Relaxed structures from a DFT study of SH on N's site in free-standing monolayer h-BN

They can include metastable forms and reference structures, such as a clean host or a free molecule. Learned potentials proposed many of the starting structures, and made any amorphous part.

A slab (B81HN80S), relaxed in HSE06:
163
Lattice="22.4557 0 0 -11.2278 19.4472 0 0 0 16" pbc="T T F"
B 9.978 0.001 6.687
B 12.475 0 6.684
B 14.971 0.001 6.742
N 9.98 1.441 6.684
N 12.476 1.441 6.679
N 14.97 1.441 6.738
B 8.731 2.161 6.714
B 11.226 2.161 6.674
B 13.721 2.161 6.699
N 8.732 3.601 6.709
N 11.228 3.601 6.668
N 13.724 3.601 6.689
B 9.978 4.321 6.679
B 12.474 4.322 6.67
B 14.97 4.322 6.72
N 7.485 5.762 6.732
N 9.98 5.762 6.671
N 12.476 5.762 6.663
N 14.972 5.762 6.703
B 8.731 6.481 6.688
B 11.227 6.482 6.66
B 13.723 6.483 6.674
B 16.219 6.483 6.73
N 6.237 7.922 6.708
N 8.733 7.923 6.671
N 11.228 7.923 6.656
N 13.724 7.923 6.667
N 16.22 7.922 6.704
B -4.988 8.643 6.716
B 4.989 8.641 6.713
B 7.484 8.641 6.679
B 9.98 8.642 6.66
B 12.476 8.643 6.661
B 14.972 8.643 6.68
N -4.989 10.083 6.695
N -2.493 10.08 6.715
N 0.001 10.08 6.722
N 2.495 10.081 6.704
N 4.99 10.083 6.683
N 7.485 10.083 6.668
N 9.981 10.084 6.664
N 12.476 10.084 6.668
N 14.972 10.084 6.678
B -6.236 10.805 6.688
B -3.74 10.803 6.698
B -1.245 10.802 6.706
B 1.248 10.801 6.701
B 3.742 10.802 6.685
B 6.237 10.802 6.674
B 8.733 10.803 6.671
B 11.228 10.804 6.676
B 13.724 10.805 6.681
N -6.237 12.246 6.697
N -3.742 12.245 6.689
N -1.247 12.243 6.685
N 1.248 12.243 6.679
N 3.743 12.244 6.675
N 6.238 12.244 6.679
N 8.734 12.245 6.691
N 11.229 12.246 6.706
N 13.724 12.246 6.706
B -7.484 12.967 6.719
B -4.99 12.967 6.7
B -2.494 12.965 6.686
B 0.001 12.964 6.678
B 2.495 12.964 6.677
B 4.99 12.964 6.683
B 7.485 12.963 6.7
B 9.981 12.964 6.722
B 12.476 12.965 6.733
N -4.992 14.409 6.718
N -2.496 14.406 6.686
N 0 14.405 6.673
N 2.496 14.406 6.679
N 4.992 14.406 6.702
N 7.486 14.405 6.739
B -3.744 15.128 6.709
B -1.248 15.126 6.679
B 1.248 15.125 6.677
B 3.743 15.125 6.698
B 6.238 15.125 6.742
N -3.745 16.568 6.725
N -1.248 16.567 6.681
N 1.249 16.567 6.679
N 3.745 16.567 6.717
B -2.497 17.288 6.703
B -0.001 17.287 6.678
B 2.495 17.287 6.699
N -2.497 18.728 6.707
N 0 18.727 6.676
N 2.497 18.728 6.702
B 7.482 0.002 6.756
N 7.485 1.441 6.758
B 6.238 2.162 6.844
B 16.213 2.163 6.797
N 6.238 3.602 6.844
N 16.219 3.602 6.781
B 7.482 4.321 6.758
B 17.464 4.324 6.848
N 4.991 5.762 6.843
N 17.467 5.762 6.796
B -3.74 6.483 6.823
B 3.744 6.482 6.842
B 6.235 6.48 6.757
N -3.74 7.921 6.759
N -1.244 7.915 6.811
N 1.248 7.919 6.808
N 3.743 7.922 6.756
B -2.49 8.638 6.76
B 0.003 8.639 6.78
B 2.495 8.639 6.753
N -7.486 14.408 6.762
N 9.981 14.406 6.783
N 12.476 14.406 6.8
B -8.731 15.127 6.827
B -6.239 15.132 6.763
B 8.732 15.12 6.798
N -6.242 16.573 6.815
N 6.24 16.568 6.793
B -4.992 17.291 6.784
B 4.991 17.286 6.768
N -4.993 18.729 6.812
N 4.993 18.728 6.793
B 4.989 0.005 6.933
B 17.463 0 6.889
N 4.999 1.441 6.948
N 17.46 1.441 6.888
B 4.988 4.32 6.939
N -2.495 5.764 6.93
N 2.5 5.769 6.946
B -1.237 6.476 6.924
B 1.251 6.479 6.929
B 11.23 15.122 6.851
N -8.731 16.565 6.934
N 8.731 16.561 6.889
B -7.486 17.299 6.928
B 7.485 17.284 6.889
B 18.69 2.167 7.028
N 18.709 3.605 6.986
N 0.005 5.753 7.031
N 11.229 16.561 6.989
B 9.974 17.263 7.03
N -7.49 18.735 7.034
N 7.488 18.728 6.984
N 3.754 3.608 7.138
B -2.503 4.337 7.076
B -9.97 17.272 7.08
B 3.764 2.155 7.183
B 2.501 4.343 7.182
B 8.718 19.439 7.192
B 2.517 0.027 7.315
N 19.925 1.444 7.26
B 0.035 4.326 7.312
N 9.965 18.694 7.261
N -1.269 3.628 7.359
N -9.968 18.695 7.361
N 2.559 1.438 7.483
N 1.277 3.658 7.482
B 21.059 2.24 7.596
B 11.222 19.279 7.597
B 1.597 2.363 8.211
S -0.073 1.399 8.565
H 1.978 2.584 9.344

A slab (B81HN80S), relaxed in HSE06:
163
Lattice="22.4557 0 0 -11.2278 19.4472 0 0 0 16" pbc="T T F"
S 0.099 1.497 6.702
B 21.109 2.244 7.579
B 11.251 19.32 7.58
B 19.959 -0.001 7.818
N 19.941 1.451 7.79
N 9.98 18.704 7.791
N -1.254 3.62 7.939
N -9.967 18.712 7.941
B 18.699 2.168 7.996
B 9.98 17.27 7.998
N 7.492 18.731 7.969
B 17.467 0.002 8.053
N 17.463 1.443 8.076
N 18.709 3.606 8.073
B -2.502 4.336 8.084
N 6.242 16.569 8.126
N 8.733 16.562 8.078
N 11.23 16.56 8.076
B -9.972 17.273 8.086
B 4.993 17.288 8.145
B 7.488 17.287 8.053
N 4.995 18.729 8.125
B 2.506 0.008 8.157
B 12.478 0.001 8.245
B 14.973 0.001 8.177
N 14.971 1.442 8.191
B 13.723 2.162 8.235
B 16.215 2.163 8.156
N 16.217 3.603 8.189
B 0.012 4.327 8.156
B 14.969 4.323 8.239
B 17.462 4.326 8.168
N -2.498 5.767 8.202
N -0.002 5.767 8.21
N 17.464 5.764 8.23
B -3.745 6.486 8.24
B -1.246 6.487 8.218
B 4.992 12.966 8.247
B 7.486 12.964 8.237
B 9.981 12.963 8.242
N 2.498 14.408 8.247
N 4.994 14.408 8.215
N 7.487 14.405 8.193
N 9.981 14.404 8.192
N 12.476 14.403 8.232
B -8.73 15.122 8.242
B 3.745 15.127 8.218
B 6.24 15.127 8.178
B 8.734 15.122 8.158
B 11.23 15.12 8.171
N -8.73 16.561 8.204
N 1.251 16.568 8.247
N 3.747 16.568 8.193
B -7.481 17.285 8.219
B 2.498 17.288 8.217
N -7.482 18.722 8.211
N 2.499 18.728 8.214
B 4.993 -0.001 8.269
B 7.487 0 8.295
B 9.983 0 8.283
N 2.509 1.426 8.326
N 4.995 1.437 8.292
N 7.488 1.439 8.305
N 9.982 1.44 8.291
N 12.477 1.441 8.255
B 3.741 2.154 8.323
B 6.238 2.16 8.311
B 8.733 2.16 8.305
B 11.228 2.161 8.281
N 1.242 3.621 8.325
N 6.237 3.6 8.331
N 8.733 3.601 8.315
N 11.228 3.601 8.292
N 13.723 3.602 8.254
B 2.489 4.323 8.322
B 4.985 4.318 8.34
B 7.483 4.32 8.326
B 9.979 4.321 8.309
B 12.475 4.322 8.282
N 2.495 5.767 8.292
N 4.989 5.762 8.331
N 7.485 5.762 8.329
N 9.98 5.762 8.315
N 12.475 5.762 8.296
N 14.97 5.763 8.267
B 1.249 6.485 8.268
B 3.742 6.483 8.311
B 6.235 6.481 8.327
B 8.731 6.481 8.321
B 11.227 6.482 8.308
B 13.722 6.483 8.29
B 16.217 6.484 8.266
N -3.743 7.925 8.277
N -1.248 7.926 8.26
N 1.248 7.927 8.285
N 3.743 7.925 8.305
N 6.237 7.923 8.316
N 8.732 7.923 8.316
N 11.227 7.923 8.311
N 13.723 7.923 8.304
N 16.218 7.923 8.293
B -4.99 8.645 8.294
B -2.495 8.645 8.278
B 0.001 8.646 8.278
B 2.496 8.645 8.295
B 4.99 8.644 8.306
B 7.484 8.642 8.31
B 9.979 8.642 8.309
B 12.475 8.643 8.308
B 14.97 8.643 8.304
N -4.99 10.085 8.307
N -2.494 10.085 8.296
N 0.001 10.086 8.289
N 2.496 10.087 8.291
N 4.991 10.085 8.292
N 7.485 10.084 8.294
N 9.98 10.083 8.297
N 12.475 10.083 8.305
N 14.971 10.084 8.31
B -6.237 10.804 8.31
B -3.742 10.805 8.304
B -1.246 10.806 8.293
B 1.249 10.806 8.287
B 3.744 10.806 8.284
B 6.238 10.804 8.282
B 8.733 10.803 8.284
B 11.228 10.803 8.292
B 13.723 10.803 8.305
N -6.237 12.244 8.307
N -3.741 12.245 8.306
N -1.246 12.246 8.294
N 1.25 12.247 8.28
N 3.745 12.247 8.267
N 6.239 12.246 8.257
N 8.733 12.244 8.256
N 11.228 12.244 8.269
N 13.723 12.244 8.294
B -7.484 12.964 8.295
B -4.989 12.965 8.305
B -2.493 12.966 8.299
B 0.002 12.966 8.284
B 2.497 12.967 8.265
B 12.476 12.963 8.268
N -7.484 14.404 8.279
N -4.988 14.405 8.297
N -2.492 14.406 8.294
N 0.003 14.407 8.276
B -6.235 15.125 8.28
B -3.74 15.126 8.294
B -1.245 15.127 8.284
B 1.25 15.127 8.256
N -6.235 16.564 8.261
N -3.739 16.566 8.289
N -1.244 16.567 8.28
B -4.987 17.286 8.278
B -2.492 17.287 8.287
B 0.003 17.287 8.264
N -4.987 18.725 8.285
N -2.492 18.726 8.291
N 0.003 18.727 8.266
N 3.741 3.6 8.353
B 1.24 2.156 8.479
H 0.463 1.708 9.298

A slab (B81HN80S, charge -1, net moment 1 μB), relaxed in HSE06:
163
Lattice="22.4557 0 0 -11.2278 19.4472 0 0 0 16" pbc="T T F"
S 0.095 1.495 6.709
B 21.102 2.243 7.582
B 11.247 19.314 7.583
N 19.937 1.45 7.8
N 9.977 18.702 7.8
B 8.728 19.444 7.832
N -1.257 3.621 7.936
N -9.968 18.709 7.936
B 18.695 2.167 8.013
B 9.977 17.268 8.014
N 7.49 18.73 7.991
B 2.505 0.006 8.144
B 17.466 0.001 8.08
N 17.461 1.442 8.102
N 18.707 3.606 8.09
B -2.505 4.335 8.091
B 0.01 4.327 8.144
N 8.732 16.561 8.102
N 11.229 16.558 8.09
B -9.973 17.271 8.092
B 7.486 17.286 8.08
B 14.973 0 8.215
N 14.97 1.441 8.229
B 16.214 2.162 8.188
N 16.216 3.602 8.222
B 17.46 4.324 8.194
N -2.499 5.767 8.211
N -0.004 5.768 8.204
B -1.248 6.487 8.222
N 7.486 14.405 8.229
N 9.98 14.403 8.223
B 6.239 15.127 8.215
B 8.732 15.121 8.188
B 11.228 15.119 8.194
N -8.731 16.56 8.212
N 3.746 16.568 8.233
N 6.241 16.569 8.159
B -7.482 17.283 8.223
B 4.992 17.288 8.181
N -7.482 18.721 8.204
N 4.994 18.729 8.159
B 4.992 -0.002 8.265
B 7.487 -0.001 8.308
B 9.983 -0.001 8.313
B 12.478 0 8.284
N 2.509 1.425 8.301
N 4.994 1.436 8.283
N 7.487 1.439 8.316
N 9.982 1.44 8.321
N 12.476 1.44 8.294
B 3.739 2.153 8.305
B 6.238 2.159 8.312
B 8.733 2.159 8.326
B 11.229 2.16 8.316
B 13.723 2.161 8.274
N 1.241 3.621 8.301
N 3.74 3.599 8.337
N 6.236 3.599 8.333
N 8.732 3.6 8.338
N 11.227 3.601 8.33
N 13.722 3.601 8.295
B 2.487 4.322 8.305
B 4.983 4.318 8.336
B 7.482 4.32 8.341
B 9.979 4.32 8.341
B 12.474 4.321 8.323
B 14.968 4.322 8.278
N 2.494 5.767 8.283
N 4.988 5.762 8.333
N 7.484 5.761 8.349
N 12.474 5.762 8.339
N 14.969 5.762 8.307
N 17.463 5.763 8.257
B -3.746 6.485 8.26
B 1.247 6.485 8.265
B 3.741 6.483 8.312
B 6.235 6.481 8.341
B 11.226 6.481 8.35
B 13.721 6.482 8.333
B 16.215 6.483 8.301
N -3.744 7.925 8.302
N -1.249 7.926 8.272
N 1.246 7.926 8.291
N 3.742 7.925 8.316
N 6.236 7.923 8.338
N 13.722 7.922 8.348
N 16.217 7.923 8.33
B -4.992 8.644 8.326
B -2.496 8.645 8.3
B 0 8.646 8.291
B 2.495 8.645 8.308
B 4.989 8.644 8.326
B 7.484 8.643 8.341
B 9.979 8.642 8.35
B 14.969 8.643 8.345
N -4.991 10.084 8.34
N -2.496 10.085 8.322
N 0 10.086 8.31
N 2.495 10.086 8.313
N 4.99 10.085 8.321
N 7.485 10.083 8.33
N 9.979 10.083 8.339
N 12.474 10.083 8.348
B -6.239 10.803 8.346
B -3.743 10.804 8.335
B -1.247 10.806 8.319
B 1.248 10.806 8.313
B 3.743 10.806 8.313
B 6.237 10.805 8.316
B 8.732 10.803 8.323
B 11.226 10.803 8.334
B 13.722 10.803 8.345
N -6.238 12.244 8.341
N -3.742 12.245 8.337
N -1.247 12.246 8.325
N 1.249 12.247 8.313
N 3.744 12.247 8.302
N 6.238 12.245 8.294
N 8.732 12.244 8.295
N 11.227 12.243 8.307
N 13.722 12.243 8.33
B -7.485 12.963 8.326
B -4.99 12.964 8.335
B -2.494 12.965 8.33
B 0.002 12.966 8.317
B 2.497 12.967 8.301
B 4.992 12.967 8.284
B 7.485 12.964 8.274
B 9.979 12.963 8.278
B 12.474 12.962 8.301
N -7.485 14.403 8.302
N -4.989 14.404 8.323
N -2.494 14.405 8.325
N 0.002 14.406 8.312
N 2.498 14.407 8.286
N 4.993 14.408 8.254
N 12.475 14.402 8.257
B -8.732 15.121 8.261
B -6.236 15.124 8.3
B -3.741 15.125 8.32
B -1.245 15.126 8.317
B 1.25 15.127 8.295
B 3.745 15.128 8.257
N -6.236 16.563 8.273
N -3.74 16.565 8.311
N -1.245 16.566 8.313
N 1.251 16.567 8.286
B -4.988 17.285 8.291
B -2.492 17.286 8.313
B 0.003 17.287 8.301
B 2.498 17.287 8.257
N -4.988 18.724 8.292
N -2.493 18.726 8.314
N 0.003 18.727 8.302
N 2.498 18.728 8.254
N 9.979 5.761 8.351
B 8.731 6.481 8.352
N 8.731 7.922 8.351
N 11.227 7.922 8.354
B 12.474 8.642 8.352
N 14.97 10.083 8.35
B 1.235 2.153 8.451
H 0.474 1.713 9.291

A slab (B81HN80S, charge +1, net moment 1 μB), relaxed in rev-vdW-DF2:
163
Lattice="22.5838 0 0 -11.2919 19.5581 0 0 0 16" pbc="T T F"
S 0.116 1.516 6.735
B 21.208 2.265 7.569
B 11.311 19.408 7.569
N 20.048 1.46 7.761
N 10.033 18.805 7.761
B 8.774 19.553 7.79
N -1.271 3.648 7.906
N -10.023 18.807 7.906
B 17.563 0.001 8.045
B 18.795 2.183 7.984
B 7.528 17.382 8.045
B 10.033 17.359 7.984
N 7.533 18.837 7.952
N 17.559 1.451 8.07
N 18.811 3.628 8.071
B -0.001 4.364 8.08
B 20.054 4.367 8.072
N 11.293 16.65 8.071
N 6.277 16.663 8.126
N 8.781 16.654 8.071
B 5.02 17.386 8.148
B 12.554 17.357 8.071
N 5.023 18.836 8.126
B -8.767 19.548 8.079
B 15.057 0.001 8.185
N 2.532 1.433 8.194
N 5.027 1.444 8.23
N 15.055 1.45 8.202
B 3.776 2.164 8.229
B 13.799 2.174 8.249
B 16.303 2.176 8.163
N 1.252 3.649 8.194
N 16.307 3.623 8.204
B 2.507 4.362 8.229
B 17.555 4.352 8.179
N -2.516 5.803 8.193
N -0.005 5.803 8.165
N 2.51 5.805 8.231
N 17.561 5.797 8.245
B -1.262 6.53 8.199
B 1.255 6.528 8.224
B 18.81 6.526 8.248
N 5.021 14.49 8.226
N 7.528 14.486 8.203
N 10.037 14.483 8.204
N 12.546 14.482 8.245
B 3.766 15.213 8.229
B 6.275 15.212 8.186
B 8.782 15.204 8.164
B 11.292 15.2 8.178
B 13.802 15.2 8.247
N -8.779 16.651 8.192
N 3.767 16.663 8.203
B -7.522 17.373 8.198
B 2.511 17.386 8.229
N -7.523 18.826 8.164
N 2.512 18.835 8.225
B -6.265 19.554 8.223
B 10.04 -0.001 8.284
B 12.549 0.001 8.257
N 7.531 1.447 8.278
N 10.039 1.448 8.29
N 12.547 1.449 8.267
B 1.256 2.174 8.328
B 6.28 2.17 8.264
B 8.787 2.173 8.291
B 11.293 2.173 8.288
N 3.761 3.62 8.26
N 6.272 3.62 8.28
N 8.782 3.621 8.301
N 11.291 3.621 8.301
N 13.799 3.622 8.273
B 5.021 4.348 8.274
B 7.53 4.345 8.298
B 10.037 4.346 8.309
B 12.545 4.347 8.299
B 15.051 4.348 8.26
N 5.016 5.795 8.281
N 7.526 5.794 8.307
N 10.035 5.794 8.32
N 12.544 5.794 8.317
N 15.053 5.795 8.293
B 3.765 6.526 8.265
B 6.273 6.522 8.298
B 8.783 6.52 8.317
B 11.291 6.518 8.325
B 13.798 6.52 8.317
B 16.305 6.521 8.29
N -3.768 7.971 8.291
N -1.258 7.972 8.255
N 1.253 7.972 8.261
N 3.764 7.972 8.279
N 6.272 7.968 8.302
N 8.781 7.967 8.32
N 11.289 7.967 8.332
N 13.799 7.967 8.333
N 16.308 7.968 8.32
B -2.513 8.697 8.287
B -0.002 8.697 8.269
B 2.51 8.698 8.277
B 5.02 8.696 8.292
B 7.527 8.692 8.31
B 10.036 8.692 8.325
B 12.545 8.692 8.335
B 15.052 8.691 8.334
B 17.56 8.695 8.317
N -5.02 10.142 8.332
N -2.511 10.143 8.31
N -0.001 10.143 8.291
N 2.509 10.144 8.287
N 5.019 10.143 8.291
N 7.527 10.141 8.302
N 10.036 10.14 8.317
N 12.545 10.139 8.333
N 15.054 10.14 8.341
B -6.275 10.865 8.337
B -3.766 10.866 8.325
B -1.256 10.868 8.304
B 1.256 10.869 8.291
B 3.765 10.868 8.286
B 6.274 10.867 8.289
B 8.782 10.864 8.3
B 11.29 10.862 8.317
B 13.799 10.863 8.334
N -6.274 12.313 8.332
N -3.764 12.314 8.326
N -1.254 12.315 8.309
N 1.256 12.316 8.291
N 3.765 12.317 8.275
N 6.274 12.315 8.268
N 8.782 12.313 8.273
N 11.291 12.311 8.293
N 13.8 12.312 8.32
B -5.019 13.037 8.325
B -2.509 13.039 8.316
B 0.001 13.04 8.298
B 2.511 13.041 8.276
B 5.021 13.041 8.258
B 7.528 13.037 8.25
B 10.036 13.034 8.26
B 12.546 13.033 8.289
B 15.055 13.033 8.317
N -7.527 14.483 8.291
N -5.018 14.485 8.31
N -2.508 14.487 8.309
N 0.001 14.488 8.291
N 2.512 14.489 8.26
B -6.271 15.206 8.286
B -3.762 15.209 8.304
B -1.253 15.212 8.297
B 1.257 15.213 8.27
N -6.271 16.656 8.254
N -3.763 16.659 8.29
N -1.253 16.661 8.29
N 1.257 16.662 8.26
B -5.016 17.38 8.268
B -2.506 17.384 8.29
B 0.003 17.385 8.275
N -5.016 18.831 8.26
N -2.507 18.833 8.286
N 0.002 18.834 8.274
B -3.759 19.556 8.276
H 0.563 1.773 9.265

A slab (B81HN80S), relaxed in rev-vdW-DF2:
163
Lattice="22.5838 0 0 -11.2919 19.5581 0 0 0 16" pbc="T T F"
S 0.096 1.504 6.692
B 21.228 2.254 7.575
B 11.312 19.43 7.575
B 20.071 -0.002 7.823
N 20.053 1.458 7.793
N 10.035 18.81 7.794
N -1.263 3.639 7.935
N -10.027 18.818 7.936
B 18.804 2.18 8.007
B 10.035 17.368 8.007
N 7.533 18.837 7.982
B 2.518 0.007 8.149
B 17.566 0.001 8.071
N 17.561 1.45 8.094
N 18.814 3.626 8.083
B -2.518 4.359 8.088
B 0.01 4.35 8.149
N 6.277 16.663 8.149
N 8.782 16.657 8.094
N 11.293 16.654 8.083
B -10.03 17.371 8.088
B 7.529 17.385 8.071
N 5.023 18.835 8.149
B 15.058 0.001 8.204
N 15.056 1.449 8.218
B 16.307 2.175 8.179
N 16.308 3.622 8.213
B 17.561 4.349 8.186
N -2.513 5.799 8.206
N -0.003 5.799 8.202
N 17.563 5.796 8.248
B -1.255 6.523 8.216
N 5.021 14.49 8.242
N 7.528 14.487 8.218
N 10.037 14.485 8.213
N 12.546 14.485 8.248
B 3.766 15.213 8.244
B 6.275 15.213 8.204
B 8.782 15.208 8.179
B 11.292 15.206 8.186
N -8.781 16.656 8.206
N 3.767 16.663 8.22
B -7.525 17.383 8.217
B 2.511 17.386 8.244
B 5.02 17.386 8.17
N -7.526 18.829 8.203
N 2.512 18.835 8.242
B 5.02 -0.001 8.262
B 7.529 -0.001 8.298
B 10.038 0 8.3
B 12.548 0 8.272
N 2.521 1.433 8.319
N 5.021 1.445 8.282
N 7.529 1.447 8.307
N 10.038 1.448 8.309
N 12.547 1.449 8.282
B 3.76 2.166 8.313
B 6.272 2.171 8.306
B 8.782 2.172 8.316
B 11.291 2.173 8.304
B 13.8 2.173 8.263
N 1.247 3.64 8.319
N 3.761 3.62 8.343
N 6.271 3.62 8.328
N 8.781 3.621 8.328
N 11.291 3.621 8.318
N 13.8 3.622 8.284
B 2.501 4.346 8.312
B 5.011 4.342 8.334
B 7.524 4.344 8.333
B 10.035 4.345 8.33
B 12.545 4.346 8.312
B 15.053 4.347 8.267
N 2.507 5.799 8.281
N 5.016 5.794 8.328
N 7.526 5.794 8.339
N 10.035 5.794 8.339
N 12.545 5.794 8.327
N 15.054 5.795 8.296
B -3.767 6.522 8.252
B 1.254 6.521 8.261
B 3.762 6.519 8.305
B 6.27 6.517 8.332
B 8.779 6.518 8.341
B 11.289 6.518 8.338
B 13.799 6.519 8.322
B 16.308 6.52 8.29
N -3.766 7.969 8.291
N -1.256 7.97 8.262
N 1.253 7.971 8.282
N 3.763 7.97 8.306
N 6.272 7.968 8.327
N 8.781 7.967 8.339
N 11.29 7.967 8.342
N 13.8 7.967 8.336
N 16.309 7.968 8.318
B -5.02 8.693 8.314
B -2.51 8.694 8.287
B 0 8.694 8.279
B 2.509 8.694 8.297
B 5.017 8.692 8.315
B 7.526 8.691 8.329
B 10.035 8.691 8.337
B 12.545 8.691 8.34
B 15.054 8.692 8.332
N -5.019 10.141 8.326
N -2.51 10.142 8.308
N 0 10.143 8.296
N 2.509 10.143 8.3
N 5.018 10.142 8.308
N 7.527 10.141 8.317
N 10.036 10.14 8.326
N 12.545 10.14 8.336
N 15.055 10.141 8.337
B -6.274 10.865 8.332
B -3.764 10.866 8.32
B -1.254 10.867 8.304
B 1.255 10.867 8.298
B 3.764 10.867 8.299
B 6.273 10.865 8.303
B 8.781 10.864 8.311
B 11.29 10.864 8.322
B 13.8 10.864 8.332
N -6.274 12.314 8.326
N -3.764 12.314 8.322
N -1.254 12.315 8.309
N 1.256 12.316 8.297
N 3.765 12.316 8.287
N 6.273 12.315 8.281
N 8.782 12.314 8.284
N 11.291 12.313 8.296
N 13.8 12.313 8.318
B -7.528 13.037 8.314
B -5.018 13.038 8.32
B -2.509 13.039 8.314
B 0.001 13.04 8.301
B 2.51 13.04 8.286
B 5.019 13.04 8.271
B 7.528 13.038 8.263
B 10.036 13.036 8.267
B 12.546 13.036 8.29
N -7.528 14.485 8.291
N -5.018 14.487 8.308
N -2.508 14.488 8.309
N 0.002 14.489 8.296
N 2.512 14.489 8.271
B -8.782 15.208 8.252
B -6.272 15.211 8.288
B -3.763 15.212 8.305
B -1.253 15.212 8.301
B 1.256 15.213 8.28
N -6.272 16.658 8.262
N -3.762 16.66 8.297
N -1.253 16.661 8.298
N 1.257 16.662 8.272
B -5.017 17.384 8.28
B -2.508 17.385 8.299
B 0.002 17.385 8.286
N -5.017 18.831 8.283
N -2.508 18.833 8.301
N 0.002 18.834 8.288
B 1.245 2.167 8.479
H 0.467 1.719 9.308

A slab (B81HN80S, charge -1, net moment 1 μB), relaxed in rev-vdW-DF2:
163
Lattice="22.5838 0 0 -11.2919 19.5581 0 0 0 16" pbc="T T F"
B 2.506 13.034 6.648
N -0.005 14.485 6.638
N 2.504 14.483 6.639
B 1.25 15.209 6.636
N 1.248 16.658 6.637
B -0.006 17.384 6.645
B 10.032 0 6.678
B 12.543 -0.002 6.662
N 10.037 1.449 6.692
N 12.546 1.448 6.674
N 15.054 1.445 6.727
B 8.78 2.174 6.739
B 11.291 2.173 6.684
B 13.803 2.17 6.7
N 8.785 3.624 6.75
N 11.295 3.622 6.695
N 13.806 3.62 6.709
B 10.038 4.346 6.719
B 12.551 4.345 6.701
B 15.066 4.341 6.743
N 10.041 5.797 6.721
N 12.552 5.795 6.705
N 15.063 5.792 6.738
B 8.784 6.52 6.743
B 11.296 6.52 6.709
B 13.809 6.518 6.718
N 8.786 7.971 6.723
N 11.296 7.971 6.709
N 13.807 7.969 6.717
N 16.317 7.965 6.742
B -5.009 8.685 6.745
B 5.018 8.69 6.743
B 7.529 8.693 6.724
B 10.04 8.696 6.712
B 12.552 8.695 6.713
B 15.063 8.692 6.726
N -5.015 10.138 6.723
N -2.507 10.135 6.718
N 0 10.136 6.711
N 2.509 10.137 6.701
N 5.019 10.141 6.698
N 7.53 10.143 6.702
N 10.04 10.145 6.711
N 12.55 10.146 6.719
N 15.059 10.143 6.723
B -6.269 10.868 6.722
B -3.76 10.862 6.71
B -1.253 10.859 6.697
B 1.254 10.859 6.687
B 3.762 10.861 6.683
B 6.273 10.865 6.692
B 8.784 10.87 6.708
B 11.295 10.873 6.723
B 13.805 10.872 6.728
N -6.274 12.319 6.724
N -3.765 12.314 6.694
N -1.257 12.311 6.668
N 1.252 12.31 6.654
N 3.761 12.311 6.658
N 6.272 12.314 6.682
N 8.783 12.319 6.718
N 11.293 12.322 6.745
N 13.802 12.322 6.746
B -5.02 13.044 6.711
B -2.511 13.038 6.675
B -0.003 13.035 6.651
B 5.016 13.036 6.669
B 7.527 13.042 6.709
B -7.529 13.051 6.749
N -5.023 14.493 6.719
N -2.513 14.487 6.668
N 5.013 14.484 6.674
N 7.524 14.488 6.734
B -3.769 15.216 6.697
B -1.26 15.211 6.651
B 3.759 15.208 6.659
B 6.268 15.21 6.72
N -3.769 16.664 6.71
N -1.26 16.66 6.651
N 3.756 16.656 6.672
B -2.516 17.387 6.685
B 2.504 17.382 6.657
B 5.011 17.381 6.729
N -2.513 18.835 6.698
N -0.004 18.833 6.652
N 2.503 18.83 6.668
B 3.76 19.554 6.714
B 7.521 0.003 6.761
N 7.529 1.451 6.781
B 16.314 2.166 6.79
N 16.317 3.617 6.79
B 7.526 4.346 6.811
B 17.583 4.334 6.846
N 7.532 5.797 6.791
N 17.575 5.787 6.811
B -3.746 6.503 6.829
B 6.272 6.518 6.813
B 16.323 6.512 6.762
N -3.756 7.959 6.775
N -1.247 7.956 6.802
N 1.258 7.963 6.811
N 3.767 7.968 6.784
N 6.276 7.969 6.753
B -2.499 8.68 6.763
B 0.004 8.682 6.774
B 2.509 8.685 6.763
B 10.038 13.05 6.752
B 12.547 13.053 6.768
N -7.532 14.499 6.779
N 10.036 14.496 6.797
N 12.545 14.5 6.817
B -8.787 15.235 6.834
B -6.279 15.226 6.766
B 8.779 15.218 6.797
N -6.28 16.673 6.804
N 6.262 16.654 6.758
B -5.026 17.394 6.775
N -5.022 18.839 6.811
N 5.008 18.827 6.756
B 5.012 0.009 6.934
N 17.559 1.44 6.866
B 6.271 2.176 6.882
N 6.279 3.626 6.9
N 18.829 3.611 6.95
N -2.496 5.78 6.909
N 5.025 5.798 6.901
B -1.236 6.499 6.902
B 1.259 6.509 6.934
B 3.765 6.516 6.883
B 11.29 15.233 6.853
N -8.789 16.679 6.913
N 8.772 16.66 6.87
B -7.536 17.411 6.904
B 7.516 17.381 6.855
N 7.505 18.821 6.94
B 6.264 19.549 6.853
N 5.028 1.454 6.975
B 18.82 2.158 6.99
B -2.481 4.324 7.019
B 5.016 4.345 7.004
N 0.012 5.782 7.007
N 2.519 5.8 6.975
N 11.287 16.673 6.955
B -10.042 17.421 7.023
B 10.024 17.393 6.994
N -7.533 18.851 7.009
B 8.755 19.542 7.118
N 20.048 1.428 7.167
B 3.776 2.168 7.225
N -1.241 3.609 7.217
N 3.783 3.633 7.205
B 2.511 4.36 7.225
N 10.006 18.821 7.169
N -10.041 18.852 7.219
B 2.51 0.04 7.258
B 0.035 4.327 7.257
B 21.293 2.157 7.391
B 11.26 19.535 7.392
N 2.568 1.451 7.494
N 1.286 3.671 7.494
B 1.558 2.349 8.233
S -0.108 1.387 8.646
H 1.977 2.591 9.364
